Relaxed crystal structures

Rb2CeO3 (C2/m), relaxed in r2SCAN:
{"group": "C2/m", "cell": {"a": 6.376, "b": 10.998, "c": 6.913, "beta": 108.3}, "sites": [["Rb", "2a", 0, 0, 0], ["Rb", "2d", 0, 0.5, 0.5], ["Rb", "4g", 0, 0.3446, 0], ["Ce", "4h", 0, 0.1671, 0.5], ["O", "4i", 0.1664, 0, 0.6838], ["O", "8j", 0.2354, 0.1993, 0.3127]]}

Na2CeO3 (C2/c), relaxed in r2SCAN:
{"group": "C2/c", "cell": {"a": 6, "b": 10.417, "c": 11.119, "beta": 100.56}, "sites": [["Na", "4c", 0.25, 0.25, 0], ["Na", "4e", 0, 0.5849, 0.25], ["Na", "8f", 0.2361, 0.4215, 0.4997], ["Ce", "4e", 0, 0.2505, 0.25], ["Ce", "4e", 0, 0.9179, 0.25], ["O", "8f", 0.1004, 0.0841, 0.1412], ["O", "8f", 0.1428, 0.4031, 0.1383], ["O", "8f", 0.145, 0.2337, 0.6414]]}
